Relaxed structures: Ama2 Sr2GeSe4(010) on Pca21 ZrO2(110)

1 cell of Sr2GeSe4(010) on 2 of ZrO2(110), with [001] along [1-10]; the film is strained by −1.2% and −1.7% in the plane and +1.4% along its normal. The learned potential PET-MAD placed the film on the substrate, for up to three pairs of terminations. DFT then relaxed up to 6 Å on each side of the interface, with the rest of the substrate held and the rest of the film rigid, and the same atoms of each slab alone.

The interface (8 Ge, 80 O, 32 Se, 16 Sr and 40 Zr atoms), relaxed in r2SCAN+rVV10:
176
Lattice="0 7.3101 0 -10.1708 0 0 0 0 53.76" pbc="T T F"
O -6.729 0.464 7.427
O -1.644 0.464 7.427
O -8.956 3.359 7.395
O -3.87 3.359 7.395
O -6.319 3.262 7.602
O -1.233 3.262 7.602
Zr -10.133 4.946 7.843
Zr -5.048 4.946 7.843
Zr -5.152 1.582 7.876
Zr -0.067 1.582 7.876
O -9.315 6.869 7.936
O -4.23 6.869 7.936
O -6.858 5.369 8.756
O -1.773 5.369 8.756
Zr -7.617 3.383 9.18
Zr -2.532 3.383 9.18
Zr -7.601 7.21 9.192
Zr -2.515 7.21 9.192
O -8.891 1.692 9.504
O -3.805 1.692 9.504
O -6.326 1.618 9.624
O -1.24 1.618 9.624
O -9.399 4.556 9.617
O -4.314 4.556 9.617
O -6.909 3.972 11.046
O -1.823 3.972 11.046
O -8.907 6.861 10.997
O -3.821 6.861 10.997
O -6.36 6.755 11.161
O -1.275 6.755 11.161
Zr -10.14 1.262 11.311
Zr -5.055 1.262 11.311
Zr -5.103 5.088 11.456
Zr -0.018 5.088 11.456
O -9.458 3.098 11.911
O -4.373 3.098 11.911
O -6.919 1.59 12.363
O -1.833 1.59 12.363
Zr -7.62 6.93 12.875
Zr -2.534 6.93 12.875
Zr -7.62 3.395 13
Zr -2.534 3.395 13
O -8.899 5.247 13.126
O -3.814 5.247 13.126
O -9.462 0.697 13.221
O -4.376 0.697 13.221
O -6.357 5.114 13.254
O -1.271 5.114 13.254
O -6.919 0.184 14.704
O -1.833 0.184 14.704
O -8.899 3.077 14.671
O -3.814 3.077 14.671
O -6.357 2.944 14.799
O -1.271 2.944 14.799
Zr -10.163 4.796 14.926
Zr -5.077 4.796 14.926
Zr -10.163 1.261 15.051
Zr -5.077 1.261 15.051
O -9.462 6.601 15.563
O -4.376 6.601 15.563
O -6.919 5.098 16.015
O -1.833 5.098 16.015
Zr -7.62 3.129 16.527
Zr -2.534 3.129 16.527
Zr -7.62 6.904 16.652
Zr -2.534 6.904 16.652
O -8.899 1.446 16.778
O -3.814 1.446 16.778
O -6.357 1.312 16.906
O -1.271 1.312 16.906
O -9.462 4.205 16.873
O -4.376 4.205 16.873
O -8.899 6.585 18.323
O -3.814 6.585 18.323
O -6.919 3.693 18.356
O -1.833 3.693 18.356
O -6.357 6.452 18.451
O -1.271 6.452 18.451
Zr -10.163 0.994 18.578
Zr -5.077 0.994 18.578
Zr -10.163 4.769 18.703
Zr -5.077 4.769 18.703
O -9.462 2.799 19.215
O -4.376 2.799 19.215
O -6.915 1.289 19.676
O -1.831 1.295 19.668
Zr -7.636 6.615 20.148
Zr -2.542 6.632 20.159
Zr -7.619 3.115 20.277
Zr -2.523 3.127 20.283
O -8.906 4.956 20.429
O -3.826 4.976 20.429
O -9.466 0.404 20.545
O -4.368 0.396 20.549
O -6.367 4.827 20.566
O -1.277 4.836 20.561
O -8.891 2.77 21.928
O -3.826 2.842 21.928
O -6.882 7.085 21.981
O -1.81 7.192 22.023
O -6.364 2.709 22.055
O -1.3 2.659 22.069
Zr -5.099 4.531 22.29
Zr -0.014 4.485 22.348
Zr -5.129 0.997 22.384
Zr -0.013 1.013 22.364
O -9.473 6.322 22.908
O -4.366 6.296 22.988
O -1.846 4.842 23.34
O -6.846 4.836 23.616
Zr -7.651 2.832 23.728
Zr -2.672 2.878 23.719
O -3.778 1.155 23.875
Zr -7.677 6.753 23.852
Zr -2.539 6.776 23.857
O -8.918 1.163 23.996
O -6.441 1.046 24.107
O -9.465 3.771 24.147
O -4.386 3.831 24.144
O -1.368 1.138 24.295
Sr -10.15 2.124 25.979
Sr -4.997 4.888 26.178
Se -1.883 4.854 26.188
Se -7.306 3.029 26.479
Se -7.923 6.526 26.697
Se -4.286 0.4 27.272
Ge -6.503 1.005 27.42
Ge -2.191 4.455 28.581
Se -0.377 2.934 28.866
Se -4.378 3.796 29.073
Sr -7.878 4.471 29.192
Se -7.104 1.552 29.647
Se -1.707 6.206 30.062
Sr -4.404 0.435 30.555
Sr -9.743 0.822 31.036
Se -7.241 6.269 31.621
Se -2.143 2.057 31.712
Sr -2.167 4.732 32.937
Se -9.17 3.298 33.207
Se -5.29 3.269 33.218
Ge -7.223 4.609 33.298
Ge -2.137 0.954 33.821
Se -0.205 6.922 33.904
Se -4.085 6.955 33.912
Sr -7.248 1.077 34.18
Se -7.23 5.711 35.408
Se -2.159 2.616 35.496
Sr -9.779 4.325 36.233
Sr -4.692 4.33 36.242
Se -7.241 2.614 36.974
Se -2.143 5.712 37.064
Sr -2.167 1.077 38.29
Se -5.29 6.924 38.57
Se -9.17 6.953 38.559
Ge -7.223 0.954 38.65
Ge -2.137 4.609 39.173
Se -4.085 3.3 39.264
Se -0.205 3.267 39.256
Sr -7.248 4.732 39.532
Se -7.23 2.056 40.76
Se -2.159 6.271 40.848
Sr -9.749 0.601 41.58
Sr -4.61 0.82 41.556
Se -1.999 2.163 42.391
Se -7.16 6.239 42.356
Sr -2.58 4.802 43.623
Se -5.231 3.176 43.728
Se -8.997 3.15 43.894
Ge -7.083 4.524 44.01
Ge -2.145 1.227 44.575
Se -0.299 7.006 44.616
Se -4.059 7.183 44.683
Sr -7.03 0.871 44.759
Se -2.172 2.919 46.184
Se -7.014 5.473 46.196
Sr -9.865 4.605 46.31

The strained slab of Ama2 Sr2GeSe4(010) alone (8 Ge, 32 Se and 16 Sr atoms), relaxed in r2SCAN+rVV10:
56
Lattice="0 7.3101 0 -10.1708 0 0 0 0 33.6" pbc="T T F"
Sr -4.954 5.028 6.709
Se -7.412 3.313 6.833
Se -2.107 5.878 6.835
Se -9.345 0.281 8.339
Sr -2.153 1.282 8.259
Se -5.569 0.102 8.434
Ge -7.425 1.634 8.467
Ge -2.194 4.928 9.021
Se -4.116 3.558 9.135
Se -0.339 3.575 9.293
Sr -7.842 5.205 9.376
Se -7.298 2.575 10.646
Se -2.278 6.65 10.676
Sr -4.862 1.021 11.461
Sr -9.903 1.213 11.476
Se -7.44 6.678 12.186
Se -2.341 2.466 12.276
Sr -2.365 5.14 13.502
Se -9.368 3.707 13.771
Se -5.488 3.677 13.782
Ge -7.422 5.018 13.862
Ge -2.336 1.363 14.386
Se -0.404 0.021 14.468
Se -4.284 0.054 14.476
Sr -7.447 1.486 14.745
Se -7.429 6.119 15.973
Se -2.357 3.025 16.06
Sr -9.977 4.734 16.797
Sr -4.891 4.739 16.806
Se -7.44 3.023 17.538
Se -2.341 6.12 17.628
Sr -2.365 1.485 18.854
Se -5.488 0.022 19.135
Se -9.368 0.052 19.124
Ge -7.422 1.363 19.215
Ge -2.336 5.018 19.738
Se -4.284 3.709 19.829
Se -0.404 3.676 19.821
Sr -7.447 5.141 20.097
Se -7.429 2.464 21.325
Se -2.357 6.68 21.413
Sr -9.947 1.01 22.144
Sr -4.809 1.229 22.121
Se -7.358 6.648 22.92
Se -2.197 2.572 22.955
Sr -2.778 5.211 24.188
Se -5.429 3.585 24.292
Se -9.196 3.558 24.459
Ge -7.282 4.933 24.574
Ge -2.343 1.636 25.139
Se -0.498 0.105 25.181
Se -4.258 0.281 25.247
Sr -7.228 1.28 25.324
Se -2.371 3.327 26.748
Se -7.212 5.882 26.76
Sr -10.063 5.014 26.874

The interface (8 Ge, 80 O, 32 Se, 16 Sr and 40 Zr atoms), relaxed in r2SCAN+rVV10:
176
Lattice="0 7.3101 0 -10.1708 0 0 0 0 53.76" pbc="T T F"
O -7.349 5.507 7.014
O -2.263 5.507 7.014
Zr -7.817 3.627 7.781
Zr -2.732 3.627 7.781
O -6.318 1.583 7.884
O -1.233 1.583 7.884
O -8.8 1.667 7.902
O -3.714 1.667 7.902
Zr -7.548 7.285 7.946
Zr -2.463 7.285 7.946
O -9.598 4.38 8.045
O -4.513 4.38 8.045
O -8.927 6.842 9.402
O -3.842 6.842 9.402
Zr -10.154 1.344 9.52
Zr -5.069 1.344 9.52
O -7.006 4.057 9.485
O -1.921 4.057 9.485
O -6.351 6.774 9.578
O -1.265 6.774 9.578
Zr -10.163 5.056 9.84
Zr -5.078 5.056 9.84
O -9.506 3.089 10.363
O -4.421 3.089 10.363
O -6.958 1.618 10.729
O -1.873 1.618 10.729
Zr -7.651 6.98 11.317
Zr -2.566 6.98 11.317
Zr -7.636 3.383 11.446
Zr -2.551 3.383 11.446
O -9.47 0.701 11.623
O -4.384 0.701 11.623
O -8.896 5.254 11.554
O -3.811 5.254 11.554
O -6.359 5.104 11.669
O -1.274 5.104 11.669
O -6.919 0.184 13.118
O -1.833 0.184 13.118
O -8.899 3.077 13.085
O -3.814 3.077 13.085
O -6.357 2.944 13.213
O -1.271 2.944 13.213
Zr -10.163 4.796 13.34
Zr -5.077 4.796 13.34
Zr -10.163 1.261 13.465
Zr -5.077 1.261 13.465
O -9.462 6.601 13.977
O -4.376 6.601 13.977
O -6.919 5.098 14.429
O -1.833 5.098 14.429
Zr -7.62 3.129 14.941
Zr -2.534 3.129 14.941
Zr -7.62 6.904 15.066
Zr -2.534 6.904 15.066
O -8.899 1.446 15.192
O -3.814 1.446 15.192
O -6.357 1.312 15.32
O -1.271 1.312 15.32
O -9.462 4.205 15.287
O -4.376 4.205 15.287
O -8.899 6.585 16.737
O -3.814 6.585 16.737
O -6.919 3.693 16.77
O -1.833 3.693 16.77
O -6.357 6.452 16.865
O -1.271 6.452 16.865
Zr -10.163 0.994 16.992
Zr -5.077 0.994 16.992
Zr -10.163 4.769 17.117
Zr -5.077 4.769 17.117
O -9.462 2.799 17.629
O -4.376 2.799 17.629
O -6.919 1.297 18.081
O -1.833 1.297 18.081
Zr -7.62 6.637 18.593
Zr -2.534 6.637 18.593
Zr -7.62 3.102 18.718
Zr -2.534 3.102 18.718
O -8.899 4.954 18.844
O -3.814 4.954 18.844
O -9.462 0.403 18.939
O -4.376 0.403 18.939
O -6.357 4.821 18.972
O -1.271 4.821 18.972
O -3.81 2.756 20.347
O -8.885 2.748 20.38
O -6.956 7.194 20.442
O -6.374 2.669 20.529
O -1.258 2.686 20.479
O -1.815 7.172 20.451
Zr -10.092 4.472 20.611
Zr -5.125 4.512 20.622
Zr -5.16 0.939 20.735
Zr -10.121 0.975 20.782
O -4.358 6.265 21.224
O -9.496 6.332 21.307
O -6.943 4.869 21.759
O -1.615 4.753 22.008
Zr -2.62 2.776 22.142
Zr -7.483 2.948 22.431
Zr -2.557 6.637 22.412
O -3.823 1.07 22.486
O -4.526 3.697 22.463
O -9.393 3.887 22.537
Zr -7.708 6.615 22.535
O -6.333 1.057 22.61
O -8.876 1.161 22.637
O -1.298 1.154 22.616
O -4.015 6.043 23.878
Zr -0.521 4.481 23.958
O -2.508 3.526 24.056
O -9.154 6.08 24.092
O -1.445 6.44 24.141
Zr -5.071 0.432 24.151
Zr -0.048 0.724 24.243
O -6.656 3.58 24.152
Zr -4.57 3.965 24.448
O -6.671 6.631 24.357
O -10.157 2.702 24.783
O -4.634 2.005 25.315
Sr -7.658 5.287 26.012
Se -9.925 0.089 26.87
Se -4.645 5.079 26.856
Sr -4.702 2.087 27.804
Se -1.742 3.267 28.123
Ge -10.012 1.929 28.386
Se -8.127 3.358 28.371
Se -6.792 7.211 28.871
Ge -4.867 5.952 29.116
Sr -0.117 5.526 29.336
Se -2.924 7.186 29.263
Se -9.985 0.917 30.526
Se -4.927 4.073 30.543
Sr -7.451 2.318 31.316
Sr -2.4 2.289 31.332
Se -10.036 4.031 32.079
Se -4.937 0.933 32.169
Sr -4.961 5.568 33.395
Se -8.084 7.031 33.675
Se -1.793 7.002 33.664
Ge -10.018 5.691 33.755
Ge -4.932 2.035 34.278
Se -6.88 3.344 34.369
Se -3 3.378 34.361
Sr -10.043 1.913 34.637
Se -10.025 4.589 35.865
Se -4.953 0.373 35.953
Sr -7.487 5.969 36.699
Sr -2.402 5.975 36.69
Se -10.036 0.376 37.431
Se -4.937 4.588 37.521
Sr -4.961 1.913 38.747
Se -1.793 3.347 39.017
Se -8.084 3.376 39.028
Ge -10.018 2.036 39.108
Ge -4.932 5.69 39.631
Se -6.88 7 39.722
Se -3 7.033 39.714
Sr -10.043 5.568 39.99
Se -10.025 0.934 41.218
Se -4.953 4.029 41.306
Sr -7.405 2.17 42.014
Sr -2.372 2.389 42.037
Se -4.793 0.826 42.848
Se -9.954 4.061 42.813
Sr -5.374 5.498 44.081
Se -8.025 7.123 44.185
Se -1.621 7.15 44.351
Ge -9.877 5.776 44.467
Ge -4.939 1.763 45.032
Se -6.854 3.117 45.14
Se -3.094 3.294 45.074
Sr -9.824 2.119 45.217
Se -4.966 0.071 46.641
Se -9.808 4.826 46.653
Sr -2.488 5.694 46.767
